Relaxed surfaces of MgMnO3 (C2/m)

Miller indices refer to the conventional cell with roughly a = 25.6 Å, b = 5.8 Å, c = 5.9 Å, beta = 103.3°. A slab's termination, or an adsorbate's site, needn't be the most stable one. Unless it was free, the lattice is the bulk crystal's, which may come from another functional.

A (100) slab (16 Mg, 16 Mn and 48 O atoms), relaxed in r2SCAN with the first 28 atoms held:
80
Lattice="5.7749 0 0 0 11.672 0 0 0 25.6976" pbc="T T F"
O 2.887 3.142 11.227
O 2.887 8.978 11.227
O 0 0.516 11.3
Mn 1.455 1.776 11.325
Mn 4.32 1.776 11.325
O 0 6.352 11.3
Mn 1.455 7.612 11.325
Mn 4.32 7.612 11.325
O 2.887 0.578 11.393
O 0 3.075 11.38
O 2.887 6.414 11.393
O 0 8.911 11.38
Mg 2.887 4.771 12.477
Mg 2.887 10.607 12.477
O 1.37 1.803 13.206
O 4.405 1.803 13.206
O 1.37 7.639 13.206
O 4.405 7.639 13.206
Mg 0 0.34 13.43
Mg 0 3.258 13.43
Mg 0 6.176 13.43
Mg 0 9.094 13.43
O 1.37 4.713 13.654
O 4.405 4.713 13.654
O 1.37 10.549 13.654
O 4.405 10.549 13.654
Mg 2.887 1.745 14.383
Mg 2.887 7.581 14.383
O 2.887 5.695 6.945
O 2.887 11.531 6.945
O 0 3.445 7.142
O 0 9.281 7.142
O 0 0.02 7.294
O 0 5.856 7.294
O 2.887 3.319 7.405
Mn 1.451 4.653 7.363
Mn 4.324 4.653 7.363
O 2.887 9.155 7.405
Mn 1.451 10.489 7.363
Mn 4.324 10.489 7.363
Mg 0 1.777 8.178
Mg 0 7.613 8.178
O 1.577 4.551 9.132
O 4.198 4.551 9.132
O 1.577 10.387 9.132
O 4.198 10.387 9.132
Mn 2.887 3.155 9.26
Mn 2.887 8.991 9.26
O 1.525 1.917 9.457
O 4.25 1.917 9.457
O 1.525 7.753 9.457
O 4.25 7.753 9.457
Mg 0 4.676 10.235
Mg 0 10.512 10.235
O 2.887 0.112 15.473
O 0 3.487 15.504
Mn 1.449 4.757 15.516
Mn 4.326 4.757 15.516
O 2.887 5.948 15.473
O 0 9.323 15.504
Mn 1.449 10.593 15.516
Mn 4.326 10.593 15.516
O 0 0.157 15.551
O 2.887 3.375 15.646
O 0 5.993 15.551
O 2.887 9.211 15.646
O 1.464 4.642 17.412
O 4.311 4.642 17.412
O 1.464 10.478 17.412
O 4.311 10.478 17.412
Mg 0 0.532 17.52
Mn 2.887 3.132 17.489
Mg 0 3.304 17.514
Mg 0 6.368 17.52
Mn 2.887 8.968 17.489
Mg 0 9.14 17.514
O 1.492 2.04 17.816
O 4.283 2.04 17.816
O 1.492 7.876 17.816
O 4.283 7.876 17.816

A (110) slab (32 Mg, 32 Mn and 96 O atoms), relaxed in r2SCAN:
160
Lattice="11.672 0 0 -2.748 12.7173 0 0 0 26.1775" pbc="T T F"
O 2.02 5.483 7.083
O 1.708 8.591 7.649
Mn 1.327 6.954 7.664
O 4.646 9.284 7.808
Mg 1.554 1.685 7.933
Mg 7.382 1.687 7.938
O 3.021 2.935 7.99
O 8.88 2.895 7.998
O -0.075 2.627 8.074
O 5.739 2.625 8.057
O 9.319 9.222 8.204
Mn 2.894 4.677 8.573
Mn -1.604 10.82 8.571
Mn 4.572 10.767 8.582
Mn 8.777 4.577 8.728
O -1.373 12.672 8.714
O 4.514 12.653 8.682
O 4.29 0.609 8.891
O 10.176 0.569 8.91
O 8.722 6.389 8.95
O 0.174 6.725 8.941
O 6.064 6.652 8.979
Mn 4.457 2.356 9.138
O 2.937 6.545 9.148
Mg 4.527 7.746 9.092
Mn 10.324 2.299 9.155
Mg -1.541 7.72 9.193
Mg 1.543 9.501 9.43
Mg 7.603 9.479 9.417
O 4.252 4.203 9.66
O 10.175 4.223 9.668
O 7.357 4.472 9.711
O 1.559 4.561 9.75
O -0.068 10.582 9.751
O 3.238 10.579 9.815
O 5.91 10.643 9.759
Mn 7.278 6.384 10.177
O 8.907 10.746 10.156
Mg 0.147 12.642 10.165
Mg 3.038 12.695 10.16
Mg 6.001 12.699 10.189
Mg 11.643 0.029 10.276
Mn 1.57 6.376 10.408
O 3.026 1.941 10.717
O -0.189 2.031 10.735
O 5.628 2.008 10.719
O 8.871 1.972 10.687
O 7.262 8.138 10.746
O 1.432 8.146 10.822
O 4.64 8.517 10.922
O -1.203 8.502 10.96
Mg 7.287 3.038 11.056
Mg 1.479 3.08 11.056
Mn -1.343 10.345 11.319
Mn 4.506 10.31 11.321
Mg 4.383 4.997 11.432
Mg 10.214 5.017 11.465
O 4.533 12.181 11.48
O 8.556 5.96 11.626
O -1.243 12.208 11.555
O 1.603 12.573 11.577
O 7.392 12.625 11.62
O 2.727 5.963 11.724
O 6.014 6.132 11.729
O 0.187 6.115 11.769
Mn 4.33 1.688 12.05
Mn 10.168 1.712 12.068
Mn 0.123 8.044 12.196
Mn 5.982 8.039 12.153
O 4.201 3.471 12.632
O 10.064 3.498 12.631
O 0.085 9.914 12.628
O 5.899 9.94 12.591
O 3.348 10.129 12.696
O 9.197 10.111 12.739
O 1.59 3.844 12.826
O 7.446 3.858 12.774
Mg 7.53 11.144 12.844
Mg 1.672 11.17 12.905
Mn 7.408 5.717 13.006
Mn 1.513 5.69 13.17
Mg 7.248 0.237 13.27
Mg 1.39 0.263 13.331
O 7.33 7.562 13.35
O -0.276 1.296 13.436
O 1.475 7.549 13.401
O 5.572 1.278 13.48
O 8.836 1.492 13.548
O -1.144 7.909 13.544
O 4.719 7.936 13.543
O 3.022 1.467 13.584
Mn 2.939 3.368 14.022
Mn 8.797 3.362 13.979
Mn -1.248 9.694 14.107
Mn 4.59 9.719 14.126
O 2.907 5.275 14.447
O 8.733 5.291 14.406
O 0.365 5.447 14.549
O 6.194 5.443 14.452
O -1.219 11.499 14.555
O 4.57 11.551 14.599
O 7.415 11.916 14.621
Mg -1.294 6.39 14.711
Mg 4.537 6.41 14.744
O 1.64 11.943 14.696
Mn 4.415 1.097 14.854
Mn 10.263 1.062 14.856
Mg 7.441 8.327 15.119
Mg 1.633 8.368 15.119
O 10.124 2.905 15.216
O 4.28 2.89 15.253
O 1.658 3.269 15.429
O 7.489 3.261 15.354
O 9.109 9.376 15.44
O 0.05 9.435 15.489
O 3.292 9.399 15.457
O 5.894 9.466 15.458
Mn 7.35 5.03 15.767
Mg 8.949 11.377 15.899
O 0.013 0.661 16.019
Mn 1.643 5.023 15.999
Mg 0.171 11.425 15.986
Mg 3.135 11.43 16.015
Mg 6.025 11.482 16.01
O 3.01 0.764 16.416
O 5.682 0.828 16.361
O 8.988 0.824 16.425
O 7.361 6.846 16.425
O 1.563 6.935 16.464
O -1.255 7.183 16.507
O 4.668 7.204 16.515
Mg 7.377 1.906 16.745
Mg 1.317 1.927 16.758
Mg 10.461 3.687 16.982
O 5.984 4.862 17.027
Mn -1.404 9.107 17.02
Mn 4.463 9.051 17.037
Mg 4.393 3.661 17.083
O 8.746 4.682 17.235
O 2.856 4.755 17.196
O 0.199 5.018 17.226
O -1.255 10.838 17.266
O 4.63 10.797 17.284
Mn 0.144 6.83 17.447
O 1.658 11.472 17.493
O 7.545 11.452 17.462
Mn 4.348 0.64 17.593
Mn 10.524 0.587 17.605
Mn 6.026 6.73 17.603
O -0.399 2.185 17.972
O 3.182 8.782 18.119
O 8.995 8.779 18.101
O 0.04 8.511 18.177
O 5.899 8.472 18.185
Mg 1.538 9.72 18.237
Mg 7.366 9.722 18.242
O 4.275 2.123 18.367
O 7.212 2.815 18.526
Mn 7.594 4.453 18.512
O 6.9 5.924 19.092

A (100) slab (16 Mg, 16 Mn and 48 O atoms), relaxed in r2SCAN with the first 26 atoms held:
80
Lattice="5.7749 0 0 0 11.672 0 0 0 25.6217" pbc="T T F"
O 0 0.129 11.239
O 0 5.965 11.239
Mn 1.444 4.632 11.316
Mn 4.331 4.632 11.316
O 2.887 5.833 11.279
Mn 1.444 10.468 11.316
Mn 4.331 10.468 11.316
O 2.887 11.669 11.279
O 2.887 3.299 11.393
O 0 3.431 11.354
O 2.887 9.135 11.393
O 0 9.267 11.354
Mg 0 1.801 12.401
Mg 0 7.637 12.401
O 1.565 4.536 13.179
O 4.21 4.536 13.179
O 1.565 10.372 13.179
O 4.21 10.372 13.179
Mn 2.887 3.229 13.372
Mn 2.887 9.065 13.372
O 1.555 1.919 13.549
O 4.22 1.919 13.549
O 1.555 7.755 13.549
O 4.22 7.755 13.549
Mg 0 4.658 14.294
Mg 0 10.494 14.294
O 0 2.706 6.958
O 0 8.542 6.958
O 2.887 0.46 7.137
O 2.887 6.296 7.137
O 2.887 2.867 7.301
O 2.887 8.703 7.301
O 0 0.326 7.403
Mn 1.439 1.667 7.373
Mn 4.336 1.667 7.373
O 0 6.162 7.402
Mn 1.439 7.503 7.373
Mn 4.336 7.503 7.373
Mg 2.887 4.63 8.171
Mg 2.887 10.466 8.171
O 1.315 1.543 9.142
O 4.459 1.543 9.142
O 1.315 7.379 9.141
O 4.46 7.379 9.141
Mn 0 0.139 9.243
Mn 0 5.975 9.243
O 1.354 4.734 9.437
O 4.421 4.734 9.437
O 1.354 10.57 9.437
O 4.421 10.57 9.437
Mg 2.887 1.638 10.264
Mg 2.887 7.474 10.264
O 2.887 3.093 15.315
O 2.887 8.929 15.315
O 0 0.522 15.381
Mn 1.457 1.769 15.372
Mn 4.318 1.769 15.372
O 0 6.358 15.381
Mn 1.456 7.605 15.372
Mn 4.319 7.605 15.372
O 2.887 0.595 15.48
O 0 3.059 15.459
O 2.887 6.431 15.48
O 0 8.895 15.459
O 1.447 1.822 17.347
O 4.327 1.822 17.347
O 1.447 7.658 17.347
O 4.327 7.658 17.347
Mg 2.887 3.397 17.411
Mg 2.887 9.233 17.411
Mg 0 0.258 17.452
Mg 2.887 0.264 17.465
Mg 0 3.362 17.461
Mg 0 6.094 17.452
Mg 2.887 6.1 17.465
Mg 0 9.198 17.461
O 1.441 4.736 17.726
O 4.334 4.736 17.726
O 1.441 10.572 17.726
O 4.334 10.572 17.726

A (100) slab (32 Mg, 32 Mn and 96 O atoms), relaxed in r2SCAN:
160
Lattice="5.7749 0 0 0 23.344 0 0 0 26.8593" pbc="T T F"
O 2.887 5.991 7.042
O 0 21.1 6.951
O 2.887 23.331 6.98
O 0 3.725 7.145
O 0 0.149 7.349
Mn 1.451 22.276 7.312
Mn 4.324 22.276 7.312
O 2.887 3.576 7.372
Mn 1.447 4.935 7.42
Mn 4.328 4.935 7.42
O 0 6.162 7.407
O 2.887 20.887 7.353
Mg 0 1.991 8.121
Mg 0 7.984 8.458
Mg 0 20.273 8.713
O 1.46 9.832 8.799
O 4.315 9.832 8.799
O 1.462 16.047 9.139
O 4.313 16.047 9.139
O 1.435 21.818 9.127
O 4.34 21.818 9.127
Mn 2.887 3.277 9.217
O 1.581 4.658 9.165
O 4.194 4.658 9.165
Mn 2.887 20.542 9.195
Mn 2.887 8.94 9.276
Mg 0 14.669 9.285
O 1.522 2.022 9.402
O 4.253 2.022 9.402
O 1.499 19.24 9.43
O 4.276 19.24 9.43
O 1.583 7.517 9.514
O 4.192 7.517 9.514
O 1.581 13.523 9.528
O 4.193 13.523 9.528
Mn 2.887 14.951 9.472
Mg 0 17.349 9.484
Mg 0 10.51 9.969
Mg 0 4.764 10.247
Mg 0 22.37 10.347
O 2.887 3.187 11.198
O 2.887 8.946 11.163
O 2.887 20.61 11.178
O 0 0.639 11.306
O 2.887 0.636 11.3
Mn 1.459 1.874 11.285
Mn 4.316 1.874 11.285
Mn 1.451 7.57 11.325
Mn 4.324 7.57 11.325
O 0 8.904 11.285
O 0 12.046 11.309
Mn 1.451 13.319 11.35
Mn 4.323 13.319 11.35
O 2.887 14.712 11.319
O 0 20.602 11.302
O 0 3.153 11.367
O 0 6.337 11.382
O 2.887 12.116 11.418
O 0 14.577 11.354
O 0 18.058 11.354
O 2.887 18.09 11.447
Mn 1.46 19.288 11.368
Mn 4.315 19.288 11.368
O 2.887 6.388 11.481
Mg 2.887 16.387 12.442
Mg 2.887 22.361 12.442
Mg 2.887 4.756 12.513
Mg 2.887 10.498 12.498
O 1.388 1.859 13.159
O 4.386 1.859 13.159
O 1.364 7.665 13.207
O 4.411 7.665 13.207
O 1.365 19.352 13.211
O 4.41 19.352 13.211
O 1.361 13.403 13.267
O 4.414 13.403 13.267
Mg 0 0.422 13.416
Mg 0 6.177 13.431
Mg 0 9.078 13.396
Mg 0 11.932 13.444
Mg 0 14.866 13.388
Mg 0 17.849 13.43
Mg 0 3.276 13.465
Mg 0 20.832 13.471
O 1.365 16.346 13.648
O 4.41 16.346 13.648
O 1.361 22.295 13.593
O 4.414 22.295 13.593
O 1.364 4.689 13.655
O 4.411 4.689 13.655
O 1.389 10.495 13.701
O 4.386 10.495 13.701
Mg 2.887 7.598 14.349
Mg 2.887 1.855 14.362
Mg 2.887 13.336 14.417
Mg 2.887 19.311 14.417
O 2.887 0.238 15.442
O 2.887 5.965 15.381
O 2.887 17.608 15.412
Mn 1.451 4.783 15.537
Mn 4.324 4.783 15.537
O 0 6.016 15.48
O 0 9.201 15.493
Mn 1.46 16.41 15.491
Mn 4.315 16.41 15.491
O 0 17.64 15.505
O 2.887 20.985 15.541
O 0 21.12 15.506
Mn 1.451 22.379 15.51
Mn 4.323 22.379 15.51
O 0 0.308 15.551
O 0 3.449 15.576
Mn 1.459 10.479 15.575
Mn 4.316 10.479 15.575
O 0 11.715 15.554
O 2.887 11.717 15.561
O 0 15.096 15.557
O 2.887 3.406 15.698
O 2.887 9.167 15.662
O 2.887 15.088 15.681
Mg 0 13.328 16.513
Mg 0 7.591 16.614
Mg 0 1.843 16.891
O 1.584 4.836 17.347
O 4.191 4.836 17.347
O 1.581 22.175 17.331
O 4.194 22.175 17.331
O 1.499 16.458 17.429
O 4.276 16.458 17.429
Mg 0 18.347 17.376
Mn 2.887 20.746 17.388
O 1.521 10.331 17.459
O 4.253 10.331 17.459
Mn 2.887 3.411 17.585
Mn 2.887 9.076 17.643
Mg 0 21.028 17.575
O 1.581 7.695 17.695
O 4.194 7.695 17.695
O 1.435 13.88 17.732
O 4.34 13.88 17.732
Mn 2.887 15.155 17.664
O 1.462 19.651 17.721
O 4.313 19.651 17.721
O 1.46 2.52 18.062
O 4.315 2.52 18.062
Mg 0 15.425 18.147
Mg 0 4.371 18.403
Mg 0 10.363 18.74
Mn 1.447 7.419 19.44
Mn 4.328 7.419 19.44
O 0 6.191 19.454
O 2.887 8.778 19.488
O 0 12.205 19.511
Mn 1.451 13.422 19.548
Mn 4.324 13.422 19.548
O 2.887 14.812 19.506
O 0 8.629 19.715
O 2.887 6.362 19.819
O 2.887 12.368 19.881
O 0 14.598 19.908
